Relaxed structures: R-3m Sb(0001) on Pnna BiTaO4(010)

7 cells of Sb(0001) on 4 of BiTaO4(010), with [5-4-10] along [100]; the film is strained by +0.1% and −1.6% in the plane and +1.0% along its normal. The learned potential PET-MAD placed the film on the substrate, for up to three pairs of terminations. DFT then relaxed up to 6 Å on each side of the interface, with the rest of the substrate held and the rest of the film rigid, and the same atoms of each slab alone.

The interface (Bi32O128Sb56Ta32), relaxed in r2SCAN+rVV10:
248
Lattice="0 11.2677 0 -9.9259 -5.6338 0 0 0 51.84" pbc="T T F"
Bi -6.349 -1.514 6.78
Bi -6.349 4.12 6.78
Bi -1.386 4.12 6.78
Bi -1.386 9.754 6.78
O -5.574 2.3 7.364
O -0.611 2.3 7.364
O -5.574 7.934 7.364
O -0.611 7.934 7.364
O -9.625 -0.635 7.506
O -4.662 -0.635 7.506
O -9.625 4.998 7.506
O -4.662 4.998 7.506
O -7.349 -1.958 8.588
O -7.481 0.697 8.612
O -2.518 0.696 8.612
O -7.349 3.676 8.588
O -2.386 3.676 8.588
O -7.481 6.33 8.612
O -2.518 6.33 8.612
O -2.386 9.309 8.588
Ta -8.792 -0.768 9.248
Ta -3.829 -0.768 9.248
Ta -6.215 1.939 9.165
Ta -1.252 1.939 9.165
Ta -8.792 4.866 9.248
Ta -3.829 4.866 9.248
Ta -6.215 7.573 9.165
Ta -1.252 7.573 9.165
O -9.87 -2.179 9.879
O -4.907 -2.179 9.879
O -4.986 0.692 9.927
O -0.023 0.692 9.927
O -9.87 3.455 9.879
O -4.907 3.455 9.879
O -4.986 6.326 9.927
O -0.023 6.326 9.927
O -7.054 -3.291 10.932
O -7.054 2.343 10.932
O -2.091 2.343 10.932
O -2.091 7.977 10.932
O -7.905 -0.503 11.032
O -2.942 -0.503 11.032
O -7.905 5.131 11.032
O -2.942 5.131 11.032
Bi -8.566 -4.225 12.129
Bi -6.323 -1.409 12.129
Bi -8.566 1.409 12.129
Bi -3.603 1.409 12.129
Bi -6.323 4.225 12.129
Bi -1.36 4.225 12.129
Bi -3.603 7.042 12.129
Bi -1.36 9.859 12.129
O -7.883 -2.325 13.272
O -7.006 0.492 13.272
O -2.043 0.492 13.272
O -7.883 3.309 13.272
O -2.92 3.309 13.272
O -7.006 6.126 13.272
O -2.043 6.126 13.272
O -2.92 8.943 13.272
O -9.891 -3.611 14.423
O -4.998 -0.794 14.423
O -9.891 2.023 14.423
O -4.928 2.023 14.423
O -4.998 4.84 14.423
O -0.035 4.84 14.423
O -4.928 7.657 14.423
O -0.035 10.474 14.423
Ta -8.685 -2.052 15.068
Ta -3.722 -2.052 15.068
Ta -6.204 0.765 15.068
Ta -1.241 0.765 15.068
Ta -8.685 3.582 15.068
Ta -3.722 3.582 15.068
Ta -6.204 6.398 15.068
Ta -1.241 6.398 15.068
O -7.48 -3.61 15.713
O -7.409 -0.793 15.713
O -2.446 -0.793 15.713
O -7.48 2.023 15.713
O -2.517 2.023 15.713
O -7.409 4.84 15.713
O -2.446 4.84 15.713
O -2.517 7.657 15.713
O -9.488 -2.325 16.863
O -4.525 -2.325 16.863
O -5.401 0.492 16.863
O -0.438 0.492 16.863
O -9.488 3.309 16.863
O -4.525 3.309 16.863
O -5.401 6.126 16.863
O -0.438 6.126 16.863
Bi -8.805 -4.225 18.007
Bi -6.084 -1.408 18.007
Bi -8.805 1.409 18.007
Bi -3.842 1.408 18.007
Bi -6.084 4.225 18.007
Bi -1.121 4.225 18.007
Bi -3.842 7.042 18.007
Bi -1.121 9.859 18.007
O -9.488 -0.492 19.15
O -4.525 -0.492 19.15
O -5.401 2.325 19.15
O -0.438 2.325 19.15
O -9.488 5.142 19.15
O -4.525 5.142 19.15
O -5.401 7.959 19.15
O -0.438 7.959 19.15
O -7.409 -2.023 20.301
O -7.48 0.793 20.301
O -2.517 0.793 20.301
O -7.409 3.61 20.301
O -2.446 3.61 20.301
O -7.48 6.427 20.301
O -2.517 6.427 20.301
O -2.446 9.244 20.301
Ta -8.685 -0.765 20.946
Ta -3.722 -0.765 20.946
Ta -6.204 2.052 20.946
Ta -1.241 2.052 20.946
Ta -8.685 4.869 20.946
Ta -3.722 4.869 20.946
Ta -6.204 7.686 20.946
Ta -1.241 7.686 20.946
O -9.891 -4.84 21.591
O -4.998 -2.023 21.591
O -9.891 0.793 21.591
O -4.928 0.793 21.591
O -4.998 3.61 21.591
O -0.035 3.61 21.591
O -4.928 6.427 21.591
O -0.035 9.244 21.591
O -7.006 -3.309 22.741
O -7.883 -0.492 22.741
O -2.92 -0.492 22.741
O -7.006 2.325 22.741
O -2.043 2.325 22.741
O -7.883 5.142 22.741
O -2.92 5.142 22.741
O -2.043 7.959 22.741
Bi -8.566 -4.225 23.884
Bi -6.323 -1.409 23.884
Bi -8.566 1.409 23.884
Bi -3.603 1.409 23.884
Bi -6.323 4.225 23.884
Bi -1.36 4.225 23.884
Bi -3.603 7.042 23.884
Bi -1.36 9.859 23.884
O -6.979 0.49 24.986
O -2.019 0.488 24.996
O -6.981 6.121 25
O -2.018 6.121 24.993
O -7.848 -2.322 25.101
O -7.852 3.318 25.096
O -2.882 3.315 25.107
O -2.89 8.948 25.091
O -9.789 -3.733 26.18
O -5.175 -1.009 26.173
O -9.784 1.903 26.169
O -4.816 1.904 26.172
O -5.175 4.621 26.208
O -0.214 4.622 26.188
O -4.828 7.534 26.175
O -0.213 10.256 26.199
Ta -1.121 0.65 26.776
Ta -6.077 0.656 26.761
Ta -6.081 6.283 26.782
Ta -1.114 6.288 26.77
Ta -8.692 -2.07 26.919
Ta -3.731 -2.066 26.909
Ta -8.686 3.565 26.919
Ta -3.719 3.565 26.929
O -7.359 -3.609 27.413
O -7.344 2.034 27.389
O -2.392 2.024 27.416
O -2.386 7.671 27.392
O -2.732 -0.551 27.504
O -7.691 -0.548 27.5
O -7.689 5.081 27.519
O -2.725 5.087 27.521
O -5.357 0.419 28.531
O -0.37 6.072 28.534
O -0.401 0.433 28.556
O -5.342 6.087 28.558
O -4.318 8.714 28.65
O -9.277 -2.558 28.661
O -9.264 3.058 28.659
O -4.308 3.058 28.667
Bi -8.452 -4.494 29.088
Bi -8.418 1.128 29.074
Bi -3.487 1.12 29.087
Bi -3.465 6.793 29.079
Sb -6.986 -2.826 32.011
Sb -1.321 1.997 32.042
Sb -8.429 4.332 32.021
Sb -2.737 9.22 31.984
Sb -9.915 0.327 32.135
Sb -5.622 1.183 32.086
Sb -4.219 5.091 32.095
Sb -8.874 -4.473 33.532
Sb -4.635 7.604 33.526
Sb -7.506 -0.451 33.601
Sb -3.222 0.36 33.553
Sb -6.128 3.567 33.645
Sb -1.862 4.351 33.65
Sb -0.427 8.431 33.585
Sb -9.419 -2.03 35.906
Sb -5.165 -1.224 35.902
Sb -0.912 -0.415 35.902
Sb -8.005 1.996 35.909
Sb -3.75 2.798 35.909
Sb -6.584 6.026 35.904
Sb -2.33 6.83 35.905
Sb -7.064 -2.822 37.423
Sb -9.9 0.397 37.423
Sb -5.646 1.202 37.423
Sb -1.392 2.007 37.423
Sb -8.482 4.422 37.423
Sb -4.228 5.226 37.423
Sb -2.81 9.251 37.423
Sb -8.955 -4.432 39.709
Sb -7.537 -0.407 39.709
Sb -3.283 0.397 39.709
Sb -6.119 3.617 39.709
Sb -1.865 4.422 39.709
Sb -4.701 7.641 39.709
Sb -0.447 8.446 39.709
Sb -9.434 -2.007 41.215
Sb -5.18 -1.203 41.215
Sb -0.926 -0.398 41.215
Sb -8.015 2.017 41.215
Sb -3.762 2.821 41.215
Sb -6.598 6.041 41.215
Sb -2.344 6.846 41.215
Sb -7.082 -2.79 43.559
Sb -9.918 0.43 43.559
Sb -5.664 1.234 43.559
Sb -1.41 2.039 43.559
Sb -8.5 4.454 43.559
Sb -4.246 5.259 43.559
Sb -2.828 9.283 43.559
Sb -8.979 -4.388 45.075
Sb -7.561 -0.364 45.075
Sb -3.307 0.441 45.075
Sb -6.143 3.66 45.075
Sb -1.889 4.465 45.075
Sb -4.725 7.684 45.075
Sb -0.471 8.489 45.075

The strained slab of R-3m Sb(0001) alone (Sb56), relaxed in r2SCAN+rVV10:
56
Lattice="0 11.2677 0 -9.9259 -5.6338 0 0 0 26.88" pbc="T T F"
Sb -7.012 -2.868 6.923
Sb -9.848 0.352 6.923
Sb -5.594 1.157 6.922
Sb -1.34 1.962 6.923
Sb -8.43 4.376 6.922
Sb -4.176 5.181 6.922
Sb -2.759 9.205 6.923
Sb -8.908 -4.47 8.453
Sb -7.489 -0.445 8.453
Sb -3.237 0.36 8.454
Sb -6.072 3.579 8.453
Sb -1.819 4.385 8.453
Sb -4.654 7.603 8.454
Sb -0.4 8.409 8.453
Sb -9.405 -2.028 10.784
Sb -5.151 -1.223 10.784
Sb -0.897 -0.418 10.784
Sb -7.987 1.996 10.784
Sb -3.733 2.801 10.784
Sb -6.569 6.021 10.784
Sb -2.315 6.825 10.784
Sb -7.048 -2.823 12.303
Sb -9.884 0.396 12.303
Sb -5.63 1.201 12.303
Sb -1.376 2.006 12.303
Sb -8.466 4.42 12.303
Sb -4.212 5.225 12.303
Sb -2.794 9.249 12.303
Sb -8.939 -4.433 14.589
Sb -7.521 -0.409 14.589
Sb -3.267 0.396 14.589
Sb -6.103 3.615 14.589
Sb -1.849 4.42 14.589
Sb -4.685 7.639 14.589
Sb -0.431 8.444 14.589
Sb -9.418 -2.009 16.095
Sb -5.164 -1.204 16.095
Sb -0.91 -0.399 16.095
Sb -8 2.015 16.095
Sb -3.746 2.82 16.095
Sb -6.582 6.039 16.095
Sb -2.328 6.844 16.095
Sb -7.066 -2.791 18.439
Sb -9.902 0.428 18.439
Sb -5.648 1.233 18.439
Sb -1.394 2.038 18.439
Sb -8.484 4.452 18.439
Sb -4.23 5.257 18.439
Sb -2.812 9.281 18.439
Sb -8.963 -4.389 19.955
Sb -7.545 -0.365 19.955
Sb -3.291 0.44 19.955
Sb -6.127 3.659 19.955
Sb -1.873 4.464 19.955
Sb -4.709 7.683 19.955
Sb -0.455 8.488 19.955
